Relaxed structures from a DFT study of one W atom on free-standing pristine monolayer 1H-MoSe2

They can include metastable forms and reference structures, such as a clean host or a free molecule. Learned potentials proposed many of the starting structures, and made any amorphous part.

A slab (Mo27Se54W, net moment 4 μB), relaxed in r2SCAN+rVV10:
82
Lattice="14.8664 8.5831 0 -14.8664 8.5831 0 0 0 17" pbc="T T F"
Se 3.304 3.812 6.05
Se 6.616 3.821 6.05
Se -8.263 6.676 6.042
Se -4.956 6.673 6.042
Se -1.653 6.664 6.05
Se 1.65 6.674 6.042
Se 4.957 6.676 6.042
Se -9.913 9.54 6.05
Se -6.607 9.539 6.042
Se -3.302 9.536 6.05
Se -0.004 9.536 6.05
Se 3.301 9.539 6.042
Se 6.607 9.54 6.05
Se 4.944 12.404 6.05
Se 8.256 12.396 6.05
Se 1.648 0.952 6.075
Se -3.306 3.802 6.064
Se 0 3.802 6.064
Se -11.575 6.683 6.064
Se 8.269 6.683 6.064
Se 11.586 6.69 6.143
Se 9.912 9.535 6.075
Se 13.213 9.509 6.143
Se -4.945 12.403 6.064
Se -1.653 12.401 6.075
Se 1.639 12.403 6.064
Se -0.025 15.273 6.143
Mo 0.024 1.92 7.746
Mo 3.311 1.912 7.717
Mo -8.263 4.771 7.703
Mo -4.962 4.775 7.708
Mo -1.653 4.765 7.719
Mo 1.656 4.775 7.708
Mo 4.957 4.771 7.703
Mo 8.26 4.77 7.719
Mo -13.192 7.646 7.746
Mo -9.904 7.631 7.708
Mo -6.608 7.629 7.699
Mo -3.306 7.625 7.703
Mo 0 7.625 7.703
Mo 3.302 7.629 7.699
Mo 6.598 7.631 7.708
Mo 9.886 7.646 7.746
Mo -8.256 10.492 7.703
Mo -4.959 10.482 7.708
Mo -1.653 10.48 7.717
Mo 1.653 10.482 7.708
Mo 4.95 10.492 7.703
Mo 8.249 10.495 7.717
Mo 11.536 10.503 7.746
Mo -3.303 13.323 7.746
Mo -0.003 13.323 7.746
Mo 3.3 13.353 7.719
Mo 13.213 7.629 7.821
Se 1.681 0.971 9.402
Se -6.618 3.825 9.367
Se -3.32 3.846 9.383
Se 0.014 3.846 9.383
Se 3.312 3.825 9.367
Se 6.603 3.813 9.365
Se -11.53 6.673 9.383
Se -8.253 6.676 9.362
Se -4.961 6.682 9.362
Se -1.653 6.679 9.365
Se 1.655 6.682 9.362
Se 4.947 6.676 9.362
Se 8.224 6.673 9.383
Se -9.899 9.54 9.367
Se -6.612 9.53 9.362
Se -3.309 9.524 9.367
Se 0.003 9.524 9.367
Se 3.306 9.53 9.362
Se 6.593 9.54 9.367
Se 9.88 9.554 9.402
Se -4.976 12.37 9.383
Se -1.653 12.363 9.402
Se 1.67 12.37 9.383
Se 4.958 12.396 9.365
Se -1.653 1.074 9.489
Se 11.457 6.616 9.49
Se 0.103 15.199 9.49
W 13.213 7.63 10.958

A slab (Mo27Se54W, net moment 4 μB), relaxed in r2SCAN+rVV10:
82
Lattice="14.8664 8.5831 0 -14.8664 8.5831 0 0 0 17" pbc="T T F"
Se -6.588 3.806 6.049
Se -8.25 6.67 6.049
Se -4.939 6.662 6.049
Se 4.977 6.662 6.049
Se 8.288 6.67 6.049
Se -6.591 9.526 6.041
Se -3.284 9.523 6.041
Se 0.019 9.514 6.049
Se 3.322 9.523 6.041
Se 6.629 9.526 6.041
Se -8.241 12.389 6.049
Se -4.935 12.388 6.041
Se -1.63 12.385 6.049
Se 1.668 12.386 6.049
Se 4.973 12.388 6.041
Se -1.609 0.956 6.143
Se 1.647 0.956 6.143
Se -3.282 3.801 6.074
Se 0.019 3.775 6.143
Se 3.32 3.802 6.074
Se -1.634 6.651 6.063
Se 1.672 6.651 6.064
Se -9.903 9.533 6.063
Se 9.941 9.533 6.063
Se 0.019 15.25 6.074
Se -3.273 15.253 6.064
Se 3.311 15.253 6.063
Mo -3.308 1.911 7.745
Mo -4.945 4.762 7.716
Mo -1.658 4.769 7.745
Mo 1.696 4.769 7.745
Mo 4.983 4.762 7.717
Mo -9.894 7.619 7.718
Mo -6.591 7.621 7.702
Mo -3.29 7.624 7.707
Mo 0.019 7.615 7.718
Mo 3.328 7.624 7.707
Mo 6.629 7.621 7.702
Mo 9.932 7.619 7.718
Mo -11.52 10.495 7.745
Mo -8.232 10.481 7.707
Mo -4.937 10.479 7.698
Mo -1.634 10.475 7.702
Mo 1.672 10.475 7.702
Mo 4.974 10.479 7.698
Mo 8.27 10.481 7.707
Mo -6.584 13.341 7.702
Mo -3.287 13.332 7.707
Mo 0.019 13.33 7.717
Mo 3.325 13.332 7.707
Mo 6.622 13.341 7.702
Mo -1.631 16.172 7.745
Mo 1.669 16.172 7.745
Mo 0.02 1.895 7.821
Se -3.314 3.82 9.401
Se 3.353 3.82 9.401
Se -8.237 6.662 9.364
Se -4.946 6.674 9.366
Se -1.648 6.695 9.383
Se 1.685 6.695 9.382
Se 4.984 6.675 9.366
Se 8.275 6.662 9.364
Se -9.858 9.522 9.382
Se -6.581 9.526 9.361
Se -3.289 9.531 9.361
Se 0.019 9.529 9.364
Se 3.327 9.531 9.361
Se 6.619 9.526 9.361
Se 9.896 9.522 9.383
Se -8.227 12.389 9.366
Se -4.94 12.379 9.361
Se -1.637 12.373 9.366
Se 1.675 12.373 9.366
Se 4.978 12.379 9.361
Se 8.265 12.389 9.366
Se -3.304 15.219 9.382
Se 0.019 15.212 9.401
Se 3.342 15.219 9.382
Se 0.019 3.923 9.489
Se -13.091 9.465 9.489
Se 13.13 9.465 9.489
W 0.02 1.895 10.959

A slab (Mo27Se54W, net moment 2 μB), relaxed in r2SCAN+rVV10:
82
Lattice="14.8664 8.5831 0 -14.8664 8.5831 0 0 0 17" pbc="T T F"
Se -0.001 4.19 6.616
Se -12.892 9.349 6.616
Se 12.89 9.35 6.616
Se -8.232 6.66 6.834
Se -4.953 6.677 6.838
Se 4.951 6.677 6.838
Se 8.23 6.659 6.834
Se -1.679 6.75 6.847
Se 1.677 6.75 6.847
Se -9.835 9.523 6.848
Se -6.587 9.526 6.837
Se 6.585 9.526 6.837
Se 9.833 9.523 6.848
Se -3.306 9.561 6.837
Se -0.001 9.57 6.834
Se 3.304 9.561 6.837
Se -8.262 12.394 6.838
Se -4.977 12.385 6.837
Se -1.656 12.401 6.838
Se 1.654 12.401 6.838
Se 4.975 12.385 6.837
Se 8.259 12.394 6.838
Se -3.356 15.199 6.848
Se 3.354 15.199 6.848
Se -3.303 3.813 6.874
Se 3.3 3.813 6.874
Se -0.001 15.261 6.874
Mo -0.001 1.908 7.37
Mo -8.247 4.762 8.501
Mo -4.963 4.772 8.499
Mo -1.645 4.84 8.496
Mo 1.642 4.84 8.496
Mo 4.961 4.772 8.499
Mo 8.245 4.762 8.501
Mo -13.151 7.6 8.496
Mo -9.865 7.602 8.5
Mo -6.596 7.621 8.501
Mo 6.594 7.621 8.501
Mo 9.863 7.602 8.5
Mo 13.148 7.601 8.496
Mo -3.322 7.668 8.501
Mo -0.001 7.684 8.499
Mo 3.32 7.667 8.501
Mo -11.507 10.448 8.496
Mo 11.504 10.448 8.496
Mo -8.219 10.486 8.501
Mo -4.957 10.491 8.502
Mo -1.652 10.505 8.501
Mo 1.65 10.505 8.501
Mo 4.955 10.49 8.502
Mo 8.217 10.486 8.501
Mo -3.329 13.318 8.501
Mo -0.001 13.344 8.499
Mo 3.327 13.318 8.501
W -0.001 1.909 9.59
Se -3.303 3.814 10.121
Se 3.301 3.814 10.121
Se -0.001 15.26 10.121
Se 6.604 3.812 10.163
Se -8.233 6.66 10.167
Se -4.953 6.676 10.163
Se -1.677 6.747 10.15
Se 1.675 6.747 10.15
Se 4.95 6.676 10.163
Se 8.231 6.66 10.167
Se -9.839 9.523 10.151
Se -6.588 9.525 10.165
Se 6.586 9.525 10.165
Se 9.837 9.523 10.151
Se -3.306 9.561 10.165
Se -0.001 9.568 10.167
Se 3.303 9.561 10.165
Se -4.977 12.385 10.165
Se -1.655 12.401 10.163
Se 1.653 12.401 10.163
Se 4.975 12.385 10.165
Se 8.26 12.395 10.163
Se -3.354 15.203 10.151
Se 3.351 15.203 10.151
Se -0.001 4.172 10.384
Se -12.908 9.358 10.384
Se 12.906 9.359 10.384

A slab (Mo27Se54W, net moment 2 μB), relaxed in r2SCAN+rVV10:
82
Lattice="14.8664 8.5831 0 -14.8664 8.5831 0 0 0 17" pbc="T T F"
Se -0.019 3.91 5.747
Se 11.471 6.643 5.747
Se -1.609 0.928 5.772
Se 3.31 3.807 5.838
Se -1.666 6.693 5.847
Se 1.657 6.71 5.837
Se 8.236 6.678 5.847
Se -13.166 9.512 5.793
Se -4.983 12.375 5.837
Se -1.642 12.395 5.838
Se 0.045 15.228 5.794
Se -6.594 3.806 5.887
Se -3.289 3.753 5.879
Se -4.954 6.649 5.88
Se -11.56 6.673 5.884
Se -8.259 6.666 5.89
Se 4.955 6.683 5.857
Se -9.916 9.537 5.877
Se -6.616 9.516 5.873
Se -3.311 9.533 5.857
Se 0.007 9.549 5.855
Se 6.63 9.547 5.88
Se 3.317 9.554 5.873
Se 9.971 9.554 5.879
Se -8.267 12.384 5.854
Se 1.649 12.401 5.877
Se 4.963 12.401 5.89
Mo 0.062 1.969 7.364
Mo -1.675 16.127 7.365
Mo -3.161 1.824 7.535
Mo 3.27 1.912 7.506
Mo -4.932 4.736 7.536
Mo -8.249 4.762 7.549
Mo -1.65 4.773 7.488
Mo 1.647 4.783 7.463
Mo 4.951 4.766 7.508
Mo 8.248 4.765 7.503
Mo -13.235 7.641 7.516
Mo -9.918 7.632 7.541
Mo -6.603 7.616 7.54
Mo -3.304 7.63 7.52
Mo -0.003 7.639 7.503
Mo 3.303 7.636 7.515
Mo 6.606 7.629 7.52
Mo 9.907 7.624 7.488
Mo -8.264 10.488 7.529
Mo -4.962 10.486 7.515
Mo -1.653 10.495 7.508
Mo 1.651 10.495 7.529
Mo 4.969 10.492 7.54
Mo 8.298 10.485 7.536
Mo -3.319 13.347 7.463
Mo -0.022 13.378 7.506
Mo 3.297 13.355 7.541
Se -0.006 3.81 9.107
Se 3.279 3.832 9.149
Se 11.563 6.682 9.107
Se -1.679 12.41 9.149
Se 1.571 0.945 9.23
Se -3.236 3.744 9.173
Se -6.579 3.798 9.202
Se 6.603 3.822 9.173
Se -11.58 6.685 9.187
Se -8.258 6.676 9.201
Se -4.935 6.654 9.189
Se -1.648 6.669 9.161
Se 1.642 6.667 9.154
Se 4.951 6.673 9.172
Se 8.266 6.675 9.161
Se -6.604 9.535 9.186
Se -3.304 9.541 9.172
Se -0.009 9.536 9.174
Se 3.306 9.534 9.186
Se 6.636 9.529 9.189
Se 10.005 9.513 9.173
Se -9.936 9.554 9.18
Se -4.953 12.409 9.154
Se 1.624 12.41 9.18
Se 4.956 12.396 9.201
Se -0.034 15.333 9.23
W -1.005 0.58 9.262
Se 12.907 9.712 11.253

A slab (Mo27Se54W, net moment 2 μB), relaxed in r2SCAN+rVV10:
82
Lattice="14.8664 8.5831 0 -14.8664 8.5831 0 0 0 17" pbc="T T F"
Se -1.665 1.022 5.823
Se 1.662 1.022 5.823
Se -11.499 6.651 5.823
Se 11.497 6.652 5.823
Se -1.706 12.353 5.823
Se 1.704 12.354 5.823
Se -6.612 3.818 5.89
Se -3.316 3.844 5.882
Se -0.001 3.813 5.917
Se 3.314 3.844 5.882
Se 6.609 3.818 5.89
Se -8.229 6.671 5.882
Se -4.957 6.676 5.898
Se -1.654 6.671 5.89
Se 1.652 6.671 5.89
Se 4.954 6.676 5.898
Se 8.227 6.671 5.882
Se -9.901 9.543 5.896
Se -6.604 9.538 5.89
Se -3.324 9.512 5.882
Se -0.001 9.524 5.896
Se 3.322 9.512 5.882
Se 6.601 9.538 5.89
Se 9.899 9.543 5.896
Se -4.955 12.399 5.917
Se 4.953 12.399 5.917
Se -0.001 15.259 6.075
Mo -3.301 1.944 7.532
Mo -0.001 1.871 7.547
Mo 3.299 1.944 7.532
Mo -9.882 7.608 7.532
Mo -0.001 7.615 7.547
Mo 9.88 7.608 7.532
Mo -13.022 7.741 7.497
Mo 13.02 7.741 7.497
Mo -8.248 10.498 7.547
Mo -1.686 10.475 7.532
Mo 1.684 10.475 7.532
Mo 8.245 10.498 7.547
Mo -0.001 13.127 7.497
Mo -3.273 13.37 7.547
Mo 3.271 13.37 7.547
Mo -8.249 4.777 7.554
Mo -4.963 4.771 7.555
Mo -1.667 4.774 7.554
Mo 1.664 4.774 7.554
Mo 4.961 4.771 7.555
Mo 8.246 4.777 7.554
Mo -6.603 7.634 7.555
Mo -3.304 7.623 7.555
Mo 3.301 7.622 7.555
Mo 6.601 7.634 7.555
Mo -4.955 10.476 7.554
Mo 4.952 10.476 7.554
W -0.001 15.258 8.888
Se 1.673 0.964 9.22
Se -3.312 3.822 9.216
Se -0.001 3.8 9.194
Se 3.31 3.822 9.216
Se -11.544 6.689 9.22
Se -8.25 6.678 9.216
Se -4.957 6.676 9.214
Se -1.649 6.673 9.215
Se 1.647 6.673 9.215
Se 4.954 6.676 9.214
Se 8.248 6.678 9.216
Se 11.542 6.689 9.22
Se -9.908 9.539 9.183
Se -6.608 9.541 9.215
Se -3.308 9.526 9.216
Se -0.001 9.532 9.183
Se 3.306 9.526 9.216
Se 6.606 9.541 9.215
Se 9.906 9.539 9.183
Se 13.191 9.547 9.22
Se -8.256 12.396 9.215
Se -4.944 12.405 9.193
Se -1.651 12.373 9.22
Se 1.649 12.373 9.22
Se 4.941 12.405 9.194
Se 8.254 12.396 9.215
Se -0.001 15.259 11.177

A slab (Mo27Se54W, net moment 2 μB), relaxed in r2SCAN+rVV10:
82
Lattice="14.8664 8.5831 0 -14.8664 8.5831 0 0 0 17" pbc="T T F"
Se 0.02 3.911 5.748
Se -11.47 6.646 5.748
Se 1.61 0.93 5.772
Se -3.309 3.808 5.839
Se -8.236 6.68 5.847
Se -1.656 6.711 5.838
Se 1.666 6.695 5.847
Se 13.167 9.513 5.794
Se 1.643 12.397 5.839
Se 4.983 12.377 5.838
Se -0.045 15.23 5.794
Se 3.29 3.755 5.879
Se 6.595 3.808 5.887
Se -4.954 6.684 5.858
Se 4.955 6.652 5.88
Se 8.259 6.668 5.89
Se 11.56 6.675 5.884
Se -6.629 9.549 5.88
Se 3.311 9.535 5.858
Se 6.617 9.518 5.873
Se 9.916 9.539 5.877
Se -9.97 9.556 5.879
Se -3.316 9.555 5.873
Se -0.006 9.551 5.855
Se -4.963 12.403 5.89
Se -1.648 12.403 5.877
Se 8.268 12.386 5.855
Mo -0.061 1.97 7.365
Mo 1.675 16.13 7.365
Mo 3.161 1.826 7.536
Mo -3.269 1.914 7.507
Mo 4.934 4.739 7.536
Mo -8.248 4.767 7.503
Mo -4.95 4.768 7.509
Mo -1.646 4.784 7.464
Mo 1.651 4.775 7.488
Mo 8.25 4.764 7.549
Mo -9.907 7.627 7.489
Mo -6.606 7.631 7.521
Mo -3.302 7.638 7.516
Mo 0.004 7.641 7.503
Mo 3.305 7.631 7.521
Mo 6.604 7.618 7.54
Mo 9.919 7.634 7.542
Mo 13.235 7.642 7.517
Mo -8.297 10.488 7.536
Mo -4.968 10.494 7.54
Mo -1.65 10.497 7.53
Mo 1.653 10.497 7.509
Mo 4.963 10.489 7.516
Mo 8.265 10.49 7.529
Mo 3.319 13.35 7.464
Mo -3.296 13.357 7.542
Mo 0.022 13.38 7.507
Se -3.278 3.833 9.15
Se 0.007 3.811 9.108
Se -11.563 6.685 9.108
Se 1.68 12.412 9.15
Se -1.57 0.947 9.231
Se 3.238 3.746 9.173
Se -6.602 3.824 9.174
Se 6.58 3.8 9.202
Se -8.265 6.677 9.162
Se -4.95 6.675 9.172
Se -1.642 6.668 9.154
Se 1.649 6.671 9.162
Se 4.936 6.656 9.19
Se 8.259 6.678 9.202
Se 11.58 6.686 9.187
Se -10.004 9.515 9.173
Se -6.635 9.531 9.19
Se -3.305 9.536 9.186
Se 0.01 9.538 9.174
Se 3.305 9.543 9.172
Se 6.605 9.537 9.186
Se 9.937 9.556 9.181
Se -4.955 12.398 9.202
Se -1.623 12.412 9.181
Se 4.954 12.412 9.154
Se 0.034 15.334 9.231
W 1.005 0.581 9.263
Se 1.962 1.131 11.252

A slab (Mo27Se54W), relaxed in r2SCAN+rVV10:
82
Lattice="14.8664 8.5831 0 -14.8664 8.5831 0 0 0 17" pbc="T T F"
Se -0.002 4.09 6.712
Se -11.326 6.538 6.715
Se 11.325 6.538 6.716
Se -6.567 3.791 6.842
Se -3.287 3.838 6.846
Se 3.284 3.837 6.845
Se 6.565 3.791 6.841
Se -8.169 6.639 6.833
Se 8.168 6.64 6.833
Se -4.926 6.678 6.833
Se 4.924 6.678 6.832
Se -1.667 6.773 6.833
Se 1.664 6.773 6.832
Se -9.901 9.509 6.846
Se -6.621 9.509 6.833
Se 6.62 9.51 6.832
Se 9.899 9.509 6.847
Se -3.321 9.563 6.833
Se -0.001 9.586 6.843
Se 3.319 9.563 6.833
Se -5.033 12.338 6.834
Se 5.03 12.338 6.834
Se -1.682 12.403 6.849
Se 1.679 12.403 6.848
Se -1.671 0.964 6.858
Se 1.668 0.964 6.857
Se 0 15.238 6.86
W -0.001 0 8.501
Mo -3.346 1.931 8.5
Mo 3.343 1.931 8.498
Mo -0.002 2.469 8.498
Mo -8.206 4.737 8.5
Mo 8.203 4.737 8.499
Mo -4.927 4.779 8.499
Mo 4.925 4.779 8.498
Mo -1.651 4.887 8.499
Mo 1.649 4.886 8.498
Mo 12.728 7.348 8.503
Mo -12.728 7.35 8.501
Mo -9.81 7.568 8.5
Mo -6.564 7.612 8.499
Mo 6.562 7.612 8.499
Mo 9.808 7.568 8.501
Mo -3.312 7.677 8.5
Mo -0.001 7.692 8.499
Mo 3.309 7.677 8.498
Mo -8.265 10.46 8.499
Mo -4.994 10.461 8.5
Mo -1.677 10.51 8.501
Mo 1.675 10.511 8.501
Mo 4.991 10.461 8.5
Mo 8.263 10.46 8.5
Mo -3.409 13.294 8.502
Mo -0.001 13.304 8.502
Mo 3.406 13.295 8.501
Se 1.669 0.964 10.142
Se 13.194 9.545 10.142
Se -0.002 15.239 10.143
Se -6.567 3.791 10.157
Se -3.286 3.838 10.152
Se 3.284 3.838 10.151
Se 6.564 3.791 10.156
Se -8.169 6.64 10.166
Se 8.166 6.64 10.166
Se -4.926 6.678 10.166
Se 4.924 6.678 10.165
Se -1.667 6.772 10.166
Se 1.665 6.772 10.165
Se -9.901 9.51 10.152
Se -6.622 9.509 10.166
Se 6.619 9.509 10.166
Se 9.899 9.51 10.153
Se -3.322 9.562 10.167
Se -0.001 9.584 10.158
Se 3.32 9.561 10.166
Se -5.035 12.337 10.167
Se 5.031 12.337 10.166
Se -1.683 12.402 10.155
Se 1.68 12.402 10.155
Se -0.001 4.09 10.284
Se -11.325 6.539 10.286
Se 11.322 6.538 10.288

A slab (Mo27Se54W, net moment 4 μB), relaxed in r2SCAN+rVV10:
82
Lattice="14.8664 8.5831 0 -14.8664 8.5831 0 0 0 17" pbc="T T F"
Se -0.003 4.101 6.714
Se -11.328 6.549 6.715
Se 11.322 6.549 6.715
Se -6.569 3.801 6.843
Se -3.288 3.848 6.847
Se 3.282 3.849 6.847
Se 6.563 3.801 6.843
Se 8.166 6.65 6.833
Se -8.172 6.65 6.834
Se -4.928 6.688 6.833
Se 4.922 6.688 6.833
Se -1.669 6.784 6.833
Se 1.663 6.784 6.833
Se -9.903 9.52 6.847
Se -6.623 9.52 6.833
Se 6.618 9.52 6.833
Se 9.897 9.52 6.847
Se -3.323 9.573 6.833
Se -0.003 9.596 6.843
Se 3.318 9.573 6.833
Se -5.034 12.348 6.834
Se 5.029 12.348 6.834
Se -1.684 12.413 6.848
Se 1.678 12.413 6.848
Se -1.673 0.975 6.857
Se 1.667 0.975 6.858
Se -0.003 15.249 6.859
W -0.003 0.012 8.5
Mo -3.348 1.942 8.5
Mo 3.342 1.941 8.5
Mo -0.003 2.481 8.498
Mo -8.208 4.748 8.5
Mo 8.202 4.748 8.5
Mo -4.929 4.79 8.5
Mo 4.923 4.789 8.5
Mo -1.653 4.898 8.5
Mo 1.647 4.898 8.499
Mo -12.731 7.36 8.501
Mo 12.725 7.361 8.501
Mo -9.812 7.579 8.5
Mo -6.566 7.623 8.5
Mo 6.56 7.623 8.5
Mo 9.806 7.578 8.5
Mo -3.314 7.688 8.5
Mo -0.003 7.703 8.5
Mo 3.308 7.688 8.5
Mo -8.267 10.47 8.5
Mo -4.996 10.471 8.5
Mo -1.679 10.521 8.5
Mo 1.673 10.521 8.5
Mo 4.99 10.471 8.5
Mo 8.261 10.47 8.5
Mo -3.409 13.305 8.501
Mo -0.003 13.316 8.501
Mo 3.404 13.305 8.501
Se -1.673 0.974 10.142
Se 1.668 0.973 10.142
Se -0.003 15.249 10.143
Se -6.568 3.801 10.157
Se -3.288 3.848 10.153
Se 3.282 3.848 10.153
Se 6.563 3.801 10.157
Se -8.171 6.65 10.167
Se -4.928 6.688 10.167
Se 4.922 6.688 10.167
Se 8.165 6.65 10.167
Se -1.669 6.783 10.167
Se 1.663 6.783 10.167
Se -9.902 9.52 10.153
Se -6.623 9.52 10.167
Se 6.618 9.52 10.167
Se 9.897 9.52 10.153
Se -3.324 9.573 10.167
Se -0.003 9.596 10.158
Se 3.318 9.573 10.167
Se -5.035 12.348 10.167
Se 5.029 12.348 10.167
Se -1.684 12.413 10.154
Se 1.678 12.413 10.154
Se -0.003 4.1 10.285
Se -11.327 6.549 10.286
Se 11.322 6.549 10.286
